Relaxed point defects in OAl2C7Si6 (Pmc21)

Each is one defect in a periodic cell, named by the atoms that it adds and removes. Nearby atoms may have rearranged, and its site needn't be the most stable one. Unless it was free, the lattice is the bulk crystal's, which may come from another functional.

Si in place of one O atom (Al24C84O11Si73, charge -3, atomic moments summing to 0.4 μB), loosely relaxed in r2SCAN:
192
Lattice="0 0 -10.1225 9.3305 0 -5.0613 0 -21.3961 0" pbc="T T T"
C 9.325 -15.086 -15.168
C 9.323 -9.812 -15.168
C 9.329 -4.562 -15.16
Al 6.362 -20.533 -13.36
Al 7.748 -1.724 -13.398
Si 6.207 -15.119 -13.265
Si 9.324 -15.128 -13.269
Si 7.768 -12.471 -13.265
Si 6.215 -9.818 -13.265
Si 9.322 -9.817 -13.264
Si 7.766 -7.164 -13.262
Si 6.219 -4.498 -13.253
Si 9.309 -4.5 -13.26
Si 7.752 -17.801 -13.23
Al 9.28 -20.432 -13.028
C 6.199 -16.874 -12.635
C 9.327 -16.88 -12.642
C 4.659 -14.221 -12.636
C 7.768 -14.234 -12.637
C 6.215 -11.586 -12.637
C 9.323 -11.588 -12.637
C 4.661 -8.949 -12.636
C 7.768 -8.944 -12.636
C 6.215 -6.297 -12.633
C 9.317 -6.297 -12.635
C 4.641 -3.679 -12.608
C 7.764 -3.61 -12.634
O 6.069 -0.944 -12.571
C 7.719 -19.493 -12.523
Al 4.747 -19.544 -10.858
Al 1.761 -19.399 -10.919
Al 3.078 -0.954 -10.762
Si 6.221 -16.862 -10.742
Si 3.132 -16.845 -10.727
Si 9.325 -16.848 -10.748
Si 1.552 -14.232 -10.733
Si 4.666 -14.21 -10.735
Si 7.77 -14.223 -10.733
Si 3.104 -11.58 -10.734
Si 6.218 -11.575 -10.734
Si 9.323 -11.577 -10.734
Si 1.55 -8.939 -10.734
Si 4.663 -8.936 -10.733
Si 7.769 -8.924 -10.734
Si 3.116 -6.302 -10.729
Si 6.213 -6.27 -10.732
Si 9.321 -6.265 -10.734
Si 1.578 -3.694 -10.727
Si 4.647 -3.61 -10.721
Si 7.764 -3.588 -10.747
Al 6.186 -0.987 -10.74
Al 9.325 -0.947 -10.705
Al 7.809 -19.523 -10.612
O 6.191 -20.576 -10.16
O 3.231 -20.533 -10.204
C 1.611 -1.969 -10.179
C 7.755 -1.83 -10.16
C 1.604 -17.654 -10.071
C 4.68 -17.73 -10.105
C 7.78 -17.64 -10.09
C 3.124 -15.062 -10.106
C 6.21 -15.074 -10.107
C 9.326 -15.068 -10.104
C 1.549 -12.449 -10.107
C 4.663 -12.434 -10.107
C 7.769 -12.443 -10.106
C 3.105 -9.81 -10.106
C 6.219 -9.806 -10.106
C 9.323 -9.803 -10.106
C 1.554 -7.181 -10.104
C 4.668 -7.178 -10.104
C 7.769 -7.158 -10.104
C 3.127 -4.561 -10.089
C 6.209 -4.507 -10.105
C 9.323 -4.502 -10.107
C 4.628 -1.838 -10.145
Al 6.176 -20.459 -8.274
Al 3.055 -20.411 -8.275
Al 1.514 -1.869 -8.26
Si 1.558 -17.804 -8.182
Si 4.659 -17.793 -8.221
Si 7.768 -17.741 -8.245
Si 3.108 -15.12 -8.205
Si 6.207 -15.118 -8.205
Si 9.326 -15.128 -8.198
Si 1.548 -12.47 -8.204
Si 4.657 -12.463 -8.205
Si 7.768 -12.472 -8.203
Si 3.1 -9.818 -8.204
Si 6.213 -9.821 -8.203
Si 9.323 -9.822 -8.203
Si 1.544 -7.164 -8.2
Si 4.656 -7.179 -8.202
Si 7.765 -7.174 -8.202
Si 3.105 -4.526 -8.191
Si 6.207 -4.536 -8.206
Si 9.32 -4.541 -8.208
Al 4.649 -1.863 -8.231
Al 7.75 -1.906 -8.249
C 7.718 -19.526 -7.842
C 4.631 -19.576 -7.697
C 3.115 -16.88 -7.574
C 6.204 -16.877 -7.569
C 9.329 -16.893 -7.558
C 1.549 -14.232 -7.577
C 4.657 -14.222 -7.575
C 7.768 -14.236 -7.574
C 3.1 -11.586 -7.576
C 6.214 -11.589 -7.575
C 9.324 -11.593 -7.576
C 4.656 -8.954 -7.574
C 7.767 -8.952 -7.575
C 1.545 -8.944 -7.575
C 3.105 -6.312 -7.569
C 6.205 -6.321 -7.574
C 9.325 -6.324 -7.575
C 1.553 -3.685 -7.552
C 7.76 -3.734 -7.571
O 3.093 -0.856 -7.65
O 6.219 -0.857 -7.635
C 1.579 -19.54 -7.528
C 4.662 -3.68 -7.544
O 0.044 -0.931 -7.524
Al 7.534 -19.374 -5.888
Al 4.576 -19.507 -5.78
Si 3.094 -16.858 -5.677
Si 9.323 -16.891 -5.651
Si 6.185 -16.835 -5.66
Si 1.547 -14.22 -5.673
Si 4.648 -14.208 -5.673
Si 7.766 -14.23 -5.67
Si 3.097 -11.573 -5.673
Si 6.212 -11.579 -5.672
Si 9.323 -11.584 -5.673
Si 1.545 -8.924 -5.673
Si 4.652 -8.937 -5.672
Si 7.766 -8.937 -5.672
Si 3.105 -6.273 -5.668
Si 6.196 -6.298 -5.667
Si 9.327 -6.304 -5.669
Si 7.747 -3.724 -5.692
Si 1.555 -3.612 -5.678
Si 4.671 -3.604 -5.664
Al 3.112 -0.954 -5.731
Al 1.505 -19.529 -5.605
Al 6.289 -0.899 -5.635
O 0.004 -20.559 -5.22
Si 9.296 -20.566 -5.152
O 6.071 -20.449 -5.238
C 7.738 -2.016 -5.195
O 3.111 -20.56 -5.123
C 1.574 -1.841 -5.134
C 4.682 -1.805 -5.135
C 1.538 -17.661 -5.035
C 4.635 -17.707 -5.036
C 7.714 -17.646 -5.008
C 3.102 -15.072 -5.045
C 6.193 -15.054 -5.043
C 1.547 -12.441 -5.045
C 4.652 -12.433 -5.046
C 7.768 -12.448 -5.045
C 3.097 -9.805 -5.045
C 6.211 -9.809 -5.045
C 1.546 -7.157 -5.044
C 4.649 -7.179 -5.041
C 7.763 -7.176 -5.044
C 6.188 -4.557 -5.03
C 3.11 -4.508 -5.034
Al 3.157 -20.457 -3.224
Si 1.559 -17.755 -3.18
Si 4.672 -17.817 -3.156
Al 1.562 -1.908 -3.229
Al 4.646 -1.87 -3.196
Si 3.114 -15.125 -3.143
Si 1.55 -12.472 -3.142
Si 4.658 -12.463 -3.144
Si 3.103 -9.819 -3.142
Si 1.548 -7.177 -3.142
Si 4.662 -7.17 -3.139
Si 3.104 -4.535 -3.133
C 4.736 -19.624 -2.662
C 1.626 -19.531 -2.747
O 0.007 -1.024 -2.665
O 3.075 -0.871 -2.579
Al 0.002 -20.486 -2.524
C 3.121 -16.889 -2.51
C 1.553 -14.238 -2.514
C 3.103 -11.587 -2.514
C 1.548 -8.954 -2.514
C 3.105 -6.322 -2.511
C 1.549 -3.712 -2.492
Al 0.005 -1.286 -0.73

C in place of one O atom (Al48C169O23Si144, charge -2), loosely relaxed in r2SCAN:
384
Lattice="-9.3305 0 10.1225 9.3305 0 10.1225 0 21.3961 0" pbc="T T T"
C 0 6.291 0.034
C 0 11.59 0.034
C 0 16.884 0.034
Al 0 0.988 1.761
Al -1.529 19.533 1.827
Al 1.529 19.533 1.827
Si -1.556 3.584 1.927
Si 1.557 3.584 1.927
Si 0 6.257 1.936
Si -1.555 8.922 1.937
Si 1.555 8.922 1.937
Si 0 11.58 1.937
Si -1.555 14.235 1.937
Si 1.556 14.235 1.937
Si 0 16.885 1.935
C -1.554 1.807 2.51
C 1.555 1.807 2.51
O 0 20.494 2.497
C 0 4.484 2.571
C -1.555 7.148 2.566
C 1.555 7.148 2.566
C 0 9.804 2.565
C -1.555 12.458 2.565
C 1.556 12.458 2.565
C 0 15.106 2.566
C -1.555 17.741 2.58
C 1.555 17.741 2.58
Al -1.55 1.876 4.397
Al 1.55 1.876 4.397
Al -3.101 20.459 4.381
Al 0 20.46 4.373
Al 3.101 20.459 4.381
Si -3.108 4.509 4.472
Si 0 4.51 4.471
Si 3.108 4.509 4.472
Si -1.554 7.159 4.468
Si 1.555 7.159 4.469
Si -3.109 9.816 4.468
Si 0 9.815 4.468
Si 3.109 9.816 4.468
Si -1.554 12.474 4.468
Si 1.555 12.474 4.468
Si -3.108 15.137 4.467
Si 0 15.137 4.468
Si 3.108 15.137 4.467
Si -1.553 17.806 4.457
Si 1.554 17.806 4.457
O -3.111 0.862 5.016
O 0 0.863 5.025
O 3.112 0.862 5.016
C -1.552 19.608 4.996
C 1.552 19.608 4.996
C -4.664 3.654 5.114
C -1.553 3.664 5.131
C 1.554 3.664 5.13
C 4.664 3.654 5.114
C -3.11 6.29 5.1
C 0 6.29 5.101
C 3.11 6.29 5.1
C -4.663 8.942 5.096
C -1.555 8.939 5.097
C 1.555 8.939 5.097
C 4.664 8.942 5.096
C -3.109 11.594 5.095
C 0 11.594 5.096
C 3.109 11.594 5.095
C -4.663 14.251 5.095
C -1.554 14.252 5.096
C 1.554 14.252 5.096
C 4.663 14.251 5.095
C -3.108 16.917 5.1
C 0 16.917 5.102
C 3.108 16.917 5.1
Al -3.107 0.948 6.926
Al 0 0.946 6.926
Al 3.107 0.948 6.926
Al -6.208 0.953 6.919
Al 6.208 0.953 6.919
Al -4.674 19.538 6.916
Al -1.557 19.535 6.912
Al 1.557 19.535 6.912
Al 4.674 19.538 6.916
Si -4.666 3.597 6.995
Si -1.554 3.602 7.002
Si 1.554 3.602 7.002
Si 4.666 3.597 6.996
Si -6.216 6.267 7.001
Si -3.11 6.263 7.003
Si 0 6.262 7.004
Si 3.11 6.263 7.003
Si 6.217 6.267 7.001
Si -4.663 8.926 6.999
Si -1.554 8.924 6.999
Si 1.555 8.924 6.999
Si 4.663 8.926 6.999
Si -6.218 11.581 6.999
Si -3.108 11.582 6.998
Si 0 11.582 6.999
Si 3.108 11.582 6.998
Si 6.219 11.581 6.999
Si -4.663 14.235 6.998
Si -1.554 14.239 6.999
Si 1.555 14.239 6.999
Si 4.663 14.235 6.998
Si -6.221 16.882 6.997
Si -3.112 16.89 7.001
Si 0 16.892 7.002
Si 3.112 16.89 7.001
Si 6.222 16.882 6.997
C -4.653 1.796 7.528
C -1.552 1.793 7.531
C 1.552 1.793 7.531
C 4.653 1.796 7.528
O -6.222 20.536 7.529
O -3.109 20.535 7.537
O 0 20.535 7.541
O 3.109 20.535 7.537
O 6.222 20.536 7.529
C -6.214 4.495 7.627
C -3.109 4.485 7.638
C 0 4.484 7.645
C 3.109 4.485 7.638
C 6.214 4.495 7.627
C -1.554 7.148 7.629
C 1.554 7.148 7.629
C -4.661 7.153 7.628
C 4.662 7.153 7.628
C -6.218 9.805 7.627
C -3.108 9.806 7.627
C 0 9.806 7.627
C 3.108 9.806 7.627
C 6.219 9.805 7.627
C -4.662 12.457 7.625
C -1.554 12.461 7.627
C 1.554 12.461 7.627
C 4.662 12.457 7.626
C -6.217 15.102 7.624
C -3.109 15.111 7.626
C 0 15.112 7.628
C 3.109 15.111 7.626
C 6.217 15.102 7.624
C -4.667 17.742 7.639
C -1.556 17.746 7.645
C 1.556 17.746 7.645
C 4.668 17.742 7.639
Al -7.845 1.858 9.413
Al 7.846 1.858 9.413
Al -4.685 1.861 9.451
Al -1.559 1.863 9.45
Al 1.559 1.863 9.45
Al 4.685 1.861 9.451
Si -6.223 4.516 9.533
Si -3.112 4.509 9.539
Si 0 4.508 9.545
Si 3.113 4.509 9.539
Si 6.224 4.516 9.533
Si -7.775 7.159 9.532
Si -4.663 7.164 9.531
Si -1.554 7.16 9.532
Si 1.554 7.16 9.532
Si 4.663 7.164 9.531
Si 7.775 7.159 9.532
Si -6.219 9.814 9.53
Si -3.108 9.816 9.53
Si 0 9.816 9.53
Si 3.108 9.816 9.53
Si 6.219 9.814 9.53
Si -7.774 12.467 9.529
Si -4.662 12.469 9.529
Si -1.554 12.475 9.529
Si 1.554 12.475 9.529
Si 4.662 12.469 9.529
Si 7.774 12.467 9.529
Si -6.215 15.122 9.529
Si -3.11 15.135 9.53
Si 0 15.138 9.53
Si 3.11 15.135 9.53
Si 6.215 15.122 9.529
Si -7.771 17.769 9.515
Si -4.671 17.798 9.52
Si -1.556 17.804 9.525
Si 1.557 17.804 9.525
Si 4.672 17.798 9.52
Si 7.771 17.769 9.515
Al -6.248 20.456 9.468
Al -3.115 20.455 9.458
Al 0 20.456 9.46
Al 3.115 20.455 9.458
Al 6.249 20.456 9.468
C -7.766 19.526 10.034
C 7.767 19.526 10.034
C -4.671 19.601 10.041
C 4.672 19.601 10.041
O -6.165 0.849 10.066
O 6.165 0.849 10.066
O -3.102 0.862 10.071
O 0 0.864 10.077
O 3.102 0.862 10.071
C -1.556 19.608 10.057
C 1.556 19.608 10.057
C -7.753 3.675 10.167
C -4.663 3.658 10.173
C -1.556 3.651 10.183
C 1.556 3.651 10.183
C 4.664 3.658 10.173
C 7.753 3.675 10.167
C -6.212 6.3 10.157
C -3.108 6.291 10.16
C 0 6.29 10.161
C 3.108 6.291 10.16
C 6.212 6.3 10.157
C -7.774 8.94 10.157
C -4.661 8.943 10.157
C -1.553 8.94 10.158
C 1.554 8.94 10.158
C 4.661 8.943 10.157
C 7.775 8.94 10.157
C -6.218 11.591 10.156
C -3.106 11.592 10.157
C 0 11.595 10.157
C 3.106 11.592 10.157
C 6.218 11.591 10.156
C -7.773 14.24 10.157
C -4.66 14.242 10.156
C 4.66 14.242 10.156
C 7.773 14.24 10.157
C -1.554 14.252 10.157
C 1.554 14.252 10.157
C -6.213 16.889 10.158
C -3.11 16.915 10.16
C 0 16.918 10.161
C 3.111 16.915 10.159
C 6.213 16.889 10.158
Al -6.249 0.965 11.967
Al -3.111 0.951 11.992
Al 0 0.951 12.007
Al 3.112 0.951 11.992
Al 6.249 0.965 11.967
Al -4.684 19.538 11.962
Al -1.557 19.538 11.982
Al 1.558 19.538 11.982
Al 4.684 19.538 11.962
Si -4.671 3.597 12.052
Si -1.557 3.594 12.065
Si 1.558 3.594 12.065
Si 4.672 3.597 12.052
Si -6.22 6.262 12.059
Si -3.111 6.264 12.062
Si 0 6.265 12.062
Si 3.112 6.264 12.062
Si 6.221 6.262 12.059
Si -4.665 8.925 12.06
Si -1.555 8.924 12.061
Si 1.555 8.924 12.061
Si 4.665 8.925 12.06
Si -6.22 11.581 12.059
Si -3.109 11.582 12.06
Si 0 11.583 12.06
Si 3.11 11.582 12.06
Si 6.22 11.581 12.059
Si -4.666 14.236 12.059
Si -1.556 14.238 12.06
Si 1.556 14.238 12.06
Si 4.666 14.236 12.059
Si -6.224 16.887 12.058
Si -3.113 16.891 12.061
Si 0 16.889 12.063
Si 3.114 16.891 12.061
Si 6.224 16.887 12.058
C -4.673 1.791 12.576
C -1.557 1.792 12.611
C 1.557 1.792 12.611
C 4.673 1.791 12.576
O -6.228 20.535 12.587
O -3.116 20.533 12.592
O 0 20.535 12.602
O 3.116 20.533 12.592
O 6.229 20.535 12.587
C -6.22 4.487 12.695
C -3.114 4.484 12.691
C 0 4.487 12.687
C 3.115 4.484 12.691
C 6.22 4.487 12.695
C -1.555 7.149 12.69
C 1.556 7.149 12.69
C -4.665 7.15 12.689
C 4.666 7.15 12.689
C -6.22 9.805 12.688
C -3.109 9.806 12.688
C 0 9.806 12.688
C 3.11 9.806 12.688
C 6.22 9.805 12.688
C -4.665 12.459 12.687
C -1.555 12.46 12.687
C 1.555 12.46 12.687
C 4.665 12.459 12.687
C -6.22 15.108 12.688
C -3.111 15.11 12.686
C 0 15.109 12.686
C 3.111 15.11 12.686
C 6.22 15.108 12.688
C -4.668 17.747 12.7
C -1.556 17.743 12.7
C 1.556 17.743 12.7
C 4.668 17.747 12.7
Al -4.674 1.867 14.495
Al 4.674 1.867 14.495
Al -3.116 20.452 14.515
Al 0 20.464 14.542
Al 3.116 20.452 14.515
Al -1.546 1.862 14.552
Al 1.547 1.863 14.552
Si -3.113 4.515 14.59
Si 0 4.525 14.586
Si 3.113 4.515 14.59
Si -4.667 7.163 14.592
Si -1.557 7.165 14.594
Si 1.557 7.165 14.594
Si 4.668 7.163 14.592
Si -3.111 9.818 14.591
Si 0 9.818 14.592
Si 3.112 9.818 14.591
Si -4.667 12.474 14.59
Si -1.556 12.475 14.59
Si 1.556 12.475 14.59
Si 4.667 12.474 14.59
Si -3.112 15.135 14.589
Si 0 15.135 14.589
Si 3.113 15.135 14.589
Si -4.669 17.804 14.581
Si -1.557 17.802 14.582
Si 1.557 17.802 14.582
Si 4.669 17.804 14.581
O -3.13 0.857 15.115
O 0 0.859 15.143
O 3.131 0.857 15.115
C -4.674 19.606 15.112
C -1.562 19.599 15.11
C 1.562 19.599 15.11
C 4.674 19.606 15.112
C -1.554 3.682 15.215
C 1.554 3.682 15.215
C -3.114 6.295 15.219
C 0 6.301 15.219
C 3.114 6.295 15.219
C -1.556 8.944 15.219
C 1.557 8.944 15.219
C -3.111 11.595 15.218
C 0 11.596 15.218
C 3.112 11.595 15.218
C -1.556 14.251 15.217
C 1.557 14.251 15.217
C -3.114 16.914 15.217
C 0 16.913 15.216
C 3.115 16.914 15.217
Al -1.542 19.529 17.044
Al 1.543 19.529 17.044
Si -1.561 3.61 17.094
Si 1.562 3.61 17.094
Si 0 6.262 17.125
Si -1.556 8.924 17.123
Si 1.556 8.924 17.123
Si 0 11.58 17.122
Si -1.556 14.233 17.121
Si 1.557 14.233 17.121
Si 0 16.878 17.118
Al 0 0.937 17.165
C -1.59 1.833 17.575
C 1.59 1.833 17.575
O 0 20.487 17.6
C 0 4.488 17.747
C 0 9.804 17.749
C -1.556 12.455 17.748
C 1.557 12.455 17.748
C 0 15.099 17.746
C -1.557 7.15 17.75
C 1.557 7.15 17.75
C -1.556 17.723 17.753
C 1.557 17.723 17.753
Al 0 20.462 19.626
Si 0 4.5 19.658
Si 0 9.813 19.653
Si 0 15.12 19.651
C 0 0.855 20.119
